Relaxed surfaces of SnCu2Au4Pd3 (R-3m)

Miller indices refer to the conventional cell with roughly a = 4.4 Å, c = 27.2 Å. A slab's termination, or an adsorbate's site, needn't be the most stable one. Unless it was free, the lattice is the bulk crystal's, which may come from another functional.

A (0001) slab (8 Au, 4 Cu, 6 Pd and 2 Sn atoms), relaxed in r2SCAN+rVV10 with the first 10 atoms held:
20
Lattice="4.4128 0 0 -2.2064 3.8216 0 0 0 31.7252" pbc="T T F"
Cu 2.206 1.274 11.521
Au 0 0 12.445
Pd 0 2.548 13.616
Sn 2.206 1.274 14.446
Pd 0 0 15.277
Au 0 2.548 16.448
Cu 2.206 1.274 17.371
Au 0 0 18.102
Pd 0 2.548 19.1
Au 2.206 1.274 20.099
Au 0 0 7.202
Cu 0 2.548 8.113
Au 2.206 1.274 8.622
Pd 0 0 9.811
Au 0 2.548 10.816
Cu 0 0 20.845
Au 0 2.548 21.73
Pd 2.206 1.274 23.01
Sn 0 0 23.864
Pd 0 2.548 24.468

A (1 0 -1 10) slab (20 Au, 10 Cu, 15 Pd and 5 Sn atoms), relaxed in r2SCAN+rVV10:
50
Lattice="4.4128 0 0 0 15.777 0 0 0 23.5245" pbc="T T F"
Sn 2.206 12.691 7.004
Au 2.206 0.268 7.12
Au 2.206 6.48 7.201
Pd 0 11.239 7.227
Au 2.206 3.177 7.335
Pd 0 4.879 7.273
Au 2.206 9.501 7.318
Pd 0 14.248 7.312
Cu 0 1.67 7.398
Cu 0 7.865 7.492
Cu 2.206 4.88 9.342
Pd 2.206 14.191 9.321
Au 0 3.316 9.433
Au 0 9.573 9.44
Pd 2.206 7.935 9.497
Pd 2.206 1.508 9.595
Au 0 6.276 9.635
Cu 2.206 11.019 9.555
Au 0 12.568 9.632
Sn 0 15.681 9.551
Pd 0 1.566 11.623
Cu 0 7.959 11.617
Au 2.206 6.374 11.68
Au 2.206 12.578 11.687
Sn 2.206 3.086 11.762
Au 2.206 9.37 11.838
Pd 0 10.974 11.762
Au 2.206 15.575 11.845
Pd 0 4.605 11.902
Cu 0 13.989 11.908
Pd 2.206 4.664 13.929
Au 0 9.381 13.892
Au 0 15.672 13.89
Sn 0 6.268 13.973
Cu 2.206 10.93 13.969
Pd 2.206 14.013 14.027
Au 0 2.855 14.092
Au 0 12.375 14.084
Cu 2.206 1.291 14.183
Pd 2.206 7.757 14.203
Cu 0 14.083 16.032
Cu 0 4.501 16.126
Au 2.206 2.994 16.19
Pd 0 7.7 16.213
Au 2.206 12.447 16.207
Pd 0 1.293 16.252
Pd 0 10.71 16.298
Au 2.206 15.468 16.323
Au 2.206 5.903 16.404
Sn 2.206 9.257 16.52

A (10-17) slab (16 Au, 8 Cu, 12 Pd and 4 Sn atoms), relaxed in r2SCAN+rVV10 with the first 15 atoms held:
40
Lattice="4.4128 0 0 -2.2064 12.89 0 0 0 24.904" pbc="T T F"
Au 0 9.04 10.358
Cu 2.206 10.449 10.772
Au 0 11.997 11.054
Pd 0 0.834 11.163
Sn 2.206 2.315 11.509
Pd 0 3.796 11.854
Au 2.206 5.523 11.964
Cu 0 7.071 12.245
Au 2.206 8.48 12.659
Pd 0 10.082 12.888
Au 2.206 11.684 13.118
Cu 2.206 0.203 13.532
Au 0 1.751 13.813
Pd 2.206 3.478 13.923
Sn 0 4.959 14.268
Au 2.206 3.338 7.373
Pd 0 4.947 7.424
Au 2.206 6.46 7.611
Cu 0 7.766 8.102
Au 2.206 9.365 8.241
Pd 0 11.037 8.468
Sn 2.206 12.498 8.605
Pd 2.206 1.084 9.049
Au 0 2.832 9.145
Cu 2.206 4.455 9.608
Au 0 5.836 9.966
Pd 2.206 7.462 10.122
Pd 2.206 6.448 14.667
Au 0 8.122 14.682
Cu 2.206 9.647 14.973
Au 0 11.123 15.298
Pd 2.206 12.837 15.81
Au 2.206 1.551 16.002
Cu 0 2.975 16.155
Au 2.206 4.343 16.605
Pd 0 6.106 16.68
Sn 2.206 7.563 17.22
Pd 0 9.062 17.251
Au 2.206 10.698 17.394
Cu 0 12.264 17.457

A (11-20) slab (20 Au, 10 Cu, 15 Pd and 5 Sn atoms), relaxed in r2SCAN+rVV10:
50
Lattice="7.6432 0 0 2.5477 9.308 0 0 0 23.1056" pbc="T T F"
Sn 0 0 6.98
Au 2.528 3.689 7.113
Au 7.663 5.619 7.113
Pd 2.515 0.887 7.194
Au 5.084 1.971 7.177
Pd 5.095 4.654 7.169
Au 5.107 7.337 7.177
Pd 7.676 8.421 7.194
Cu 7.637 2.888 7.285
Cu 2.554 6.42 7.285
Sn 3.822 0 9.3
Pd 6.397 0.82 9.332
Cu 3.797 2.941 9.324
Pd 1.274 4.654 9.329
Cu 6.394 6.367 9.324
Pd 3.794 8.488 9.332
Au 1.278 1.99 9.415
Au 6.347 3.657 9.377
Au 3.844 5.651 9.377
Au 8.913 7.318 9.415
Sn 0 0 11.553
Pd 2.594 0.814 11.553
Au 5.098 1.999 11.553
Cu 7.627 2.936 11.553
Au 2.542 3.657 11.553
Pd 5.095 4.654 11.553
Au 7.649 5.651 11.553
Cu 2.564 6.372 11.553
Au 5.093 7.309 11.553
Pd 7.597 8.494 11.553
Au 1.278 1.99 13.691
Au 6.347 3.657 13.728
Au 3.844 5.651 13.728
Au 8.913 7.318 13.691
Sn 3.822 0 13.806
Pd 6.397 0.82 13.774
Cu 3.797 2.941 13.782
Pd 1.274 4.654 13.776
Cu 6.394 6.367 13.782
Pd 3.794 8.488 13.774
Cu 7.637 2.888 15.821
Cu 2.554 6.42 15.821
Pd 2.515 0.887 15.911
Au 5.084 1.971 15.929
Pd 5.095 4.654 15.937
Au 5.107 7.337 15.929
Pd 7.676 8.421 15.911
Au 2.528 3.689 15.993
Au 7.663 5.619 15.993
Sn 0 0 16.125

A (10-11) slab (24 Au, 12 Cu, 18 Pd and 6 Sn atoms), relaxed in r2SCAN+rVV10:
60
Lattice="4.4128 0 0 0 18.7895 0 0 0 25.6389" pbc="T T F"
Sn 0 18.687 7.2
Cu 2.206 6.463 7.839
Cu 0 15.864 7.781
Au 0 13.214 8.028
Au 2.206 3.79 8.105
Pd 2.206 1.052 8.337
Au 2.206 17.125 8.396
Pd 0 10.461 8.452
Au 0 7.721 8.562
Pd 0 5.109 8.876
Pd 2.206 14.532 8.855
Au 2.206 11.824 9.238
Au 0 2.383 9.323
Pd 2.206 8.968 9.616
Pd 0 18.242 9.849
Au 2.206 6.072 10.259
Au 0 15.455 10.252
Cu 0 12.67 10.549
Cu 2.206 3.235 10.657
Sn 0 9.789 10.917
Sn 2.206 0.45 10.964
Cu 0 6.974 11.37
Cu 2.206 16.424 11.364
Au 0 4.322 11.607
Au 2.206 13.735 11.586
Pd 2.206 10.936 11.976
Pd 0 1.548 12.057
Au 2.206 8.127 12.362
Au 0 17.511 12.516
Pd 2.206 5.475 12.819
Pd 0 14.869 12.819
Au 0 12.228 13.123
Au 2.206 2.822 13.277
Pd 0 9.401 13.582
Pd 2.206 0.013 13.663
Au 0 6.627 14.032
Au 2.206 16.004 14.053
Cu 0 3.975 14.269
Cu 2.206 13.315 14.275
Sn 0 1.16 14.722
Sn 2.206 10.499 14.675
Cu 2.206 7.714 14.982
Cu 0 17.069 15.09
Au 2.206 4.877 15.38
Au 0 14.284 15.387
Pd 0 11.496 15.79
Pd 2.206 1.981 16.023
Au 0 8.566 16.316
Au 2.206 17.915 16.401
Pd 0 5.84 16.763
Pd 2.206 15.207 16.784
Au 0 3.228 17.077
Pd 0 0.488 17.187
Au 2.206 12.613 17.243
Pd 2.206 9.897 17.302
Au 2.206 7.159 17.534
Au 0 16.525 17.611
Cu 2.206 4.486 17.8
Cu 0 13.875 17.858
Sn 0 11.051 18.439

A (10-10) slab (36 Au, 18 Cu, 27 Pd and 9 Sn atoms), relaxed in r2SCAN+rVV10:
90
Lattice="4.4128 0 0 0 27.9239 0 0 0 24.471" pbc="T T F"
Sn 0 0.324 7.243
Au 0 11.431 7.307
Pd 0 14.122 7.266
Au 0 16.911 7.34
Pd 0 19.84 7.274
Au 0 22.666 7.329
Au 0 5.804 7.374
Pd 0 8.494 7.475
Cu 0 25.353 7.517
Cu 0 3.049 7.634
Au 2.206 26.664 8.009
Au 2.206 4.308 8.14
Sn 2.206 9.809 8.119
Cu 2.206 12.727 8.182
Au 2.206 15.376 8.199
Pd 2.206 18.286 8.187
Au 2.206 21.129 8.221
Pd 2.206 23.964 8.239
Pd 2.206 1.557 8.264
Cu 2.206 7.007 8.396
Cu 0 15.615 9.631
Sn 0 18.761 9.576
Au 0 12.971 9.695
Cu 0 21.525 9.684
Pd 0 4.547 9.825
Pd 0 10.154 9.785
Au 0 24.264 9.805
Pd 0 27.005 9.786
Au 0 1.857 9.943
Au 0 7.268 9.912
Au 2.206 16.761 10.778
Au 2.206 22.434 10.832
Sn 2.206 0.134 10.924
Cu 2.206 3.078 10.857
Pd 2.206 8.607 10.86
Pd 2.206 14.093 10.869
Pd 2.206 19.6 10.891
Au 2.206 5.716 11.008
Au 2.206 11.397 10.96
Cu 2.206 25.121 11.033
Pd 0 17.905 12.028
Au 0 15.108 12.146
Sn 0 9.308 12.235
Cu 0 12.386 12.164
Au 0 20.655 12.169
Pd 0 23.27 12.235
Au 0 3.508 12.325
Cu 0 6.23 12.307
Au 0 25.885 12.302
Pd 0 0.711 12.443
Cu 2.206 21.419 13.438
Au 2.206 7.219 13.511
Au 2.206 12.9 13.463
Sn 2.206 18.482 13.547
Pd 2.206 4.523 13.602
Pd 2.206 10.009 13.611
Cu 2.206 15.538 13.614
Au 2.206 24.106 13.639
Pd 2.206 26.94 13.58
Au 2.206 1.855 13.693
Au 0 16.759 14.528
Au 0 11.348 14.559
Pd 0 14.069 14.646
Pd 0 8.462 14.685
Pd 0 19.535 14.685
Au 0 22.276 14.665
Cu 0 3.001 14.84
Au 0 5.645 14.776
Cu 0 25.015 14.787
Sn 0 27.778 14.895
Cu 2.206 11.609 16.075
Pd 2.206 17.059 16.207
Pd 2.206 22.576 16.232
Au 2.206 25.411 16.25
Pd 2.206 0.33 16.284
Au 2.206 3.24 16.272
Cu 2.206 5.889 16.289
Au 2.206 14.308 16.331
Sn 2.206 8.807 16.352
Au 2.206 19.876 16.462
Cu 0 15.567 16.837
Pd 0 10.122 16.996
Cu 0 21.187 16.954
Au 0 1.705 17.131
Au 0 12.812 17.097
Au 0 23.874 17.142
Pd 0 4.494 17.205
Au 0 7.185 17.164
Sn 0 18.292 17.228
Pd 0 26.7 17.197

A (11-23) slab (40 Au, 20 Cu, 30 Pd and 10 Sn atoms), relaxed in r2SCAN+rVV10 with the first 38 atoms held:
100
Lattice="9.6504 0 0 2.0178 15.1527 0 0 0 25.0146" pbc="T T F"
Au 5.452 3.129 10.591
Au 6.461 10.706 10.591
Cu 5.82 0.51 10.759
Cu 6.829 8.086 10.759
Au 7.384 5.442 10.972
Au 8.392 13.019 10.972
Pd 8.176 2.767 11.242
Pd 9.185 10.343 11.242
Sn 8.641 0.134 11.434
Sn 9.65 7.711 11.434
Pd 10.115 5.079 11.625
Pd 11.124 12.655 11.625
Au 1.258 2.403 11.895
Au 2.267 9.979 11.895
Cu 2.821 7.335 12.108
Cu 3.83 14.911 12.108
Au 3.19 4.716 12.277
Au 4.199 12.292 12.277
Pd 3.816 2.062 12.507
Pd 4.825 9.638 12.507
Au 5.452 6.985 12.738
Au 6.461 14.561 12.738
Cu 5.82 4.365 12.906
Cu 6.829 11.942 12.906
Au 6.375 1.721 13.119
Au 7.384 9.298 13.119
Pd 8.176 6.622 13.389
Pd 9.185 14.198 13.389
Sn 8.641 3.99 13.581
Sn 9.65 11.566 13.581
Pd 9.106 1.358 13.772
Pd 10.115 8.934 13.772
Au 1.258 6.258 14.042
Au 2.267 13.834 14.042
Cu 1.812 3.614 14.255
Cu 2.821 11.19 14.255
Au 2.181 0.995 14.424
Au 3.19 8.571 14.424
Sn 2.39 15.063 7.24
Au 2.21 2.055 7.618
Pd 2.702 12.447 7.604
Pd 1.574 4.681 7.703
Au 3.288 9.811 7.749
Au 4.253 4.58 7.971
Cu 4.02 7.209 8.043
Au 5.373 12.086 7.977
Cu 5.013 14.685 7.985
Pd 4.81 1.909 8.226
Pd 5.859 9.408 8.243
Au 6.584 6.785 8.435
Au 7.569 14.415 8.437
Cu 6.694 4.169 8.625
Cu 7.842 11.787 8.697
Au 7.384 1.559 8.752
Au 8.419 9.157 8.808
Sn 9.249 3.854 9.037
Sn 10.449 11.344 9.002
Pd 10.234 14.034 9.024
Pd 9.239 6.521 9.093
Pd 0.382 1.339 9.525
Pd 1.431 8.814 9.465
Au 2.245 6.21 9.777
Cu 2.752 3.542 9.899
Cu 3.782 11.176 9.945
Au 3.257 13.82 9.856
Au 3.173 0.926 10.173
Au 4.169 8.515 10.2
Pd 4.823 5.819 10.339
Pd 5.842 13.384 10.334
Pd 3.808 5.893 14.68
Pd 4.827 13.458 14.675
Au 4.459 3.198 14.841
Au 5.481 10.762 14.814
Cu 4.881 0.582 15.115
Cu 5.869 8.101 15.069
Au 6.393 5.456 15.159
Au 7.405 13.067 15.237
Pd 7.25 2.785 15.49
Pd 8.219 10.463 15.549
Pd 10.062 12.756 15.921
Sn 8.034 0.27 15.977
Pd 9.066 5.243 15.991
Sn 8.852 7.933 16.012
Au 10.882 10.119 16.207
Au 9.899 2.565 16.263
Cu 1.808 7.49 16.318
Cu 2.956 15.107 16.39
Au 2.082 4.861 16.577
Au 3.067 12.492 16.58
Pd 2.822 2.215 16.789
Pd 3.791 9.869 16.771
Cu 4.637 4.592 17.029
Au 4.278 7.191 17.038
Cu 5.63 12.068 16.972
Au 5.398 14.697 17.043
Au 6.363 9.466 17.266
Pd 8.076 14.596 17.312
Au 5.422 2.069 17.397
Pd 6.949 6.83 17.41
Sn 7.26 4.214 17.774
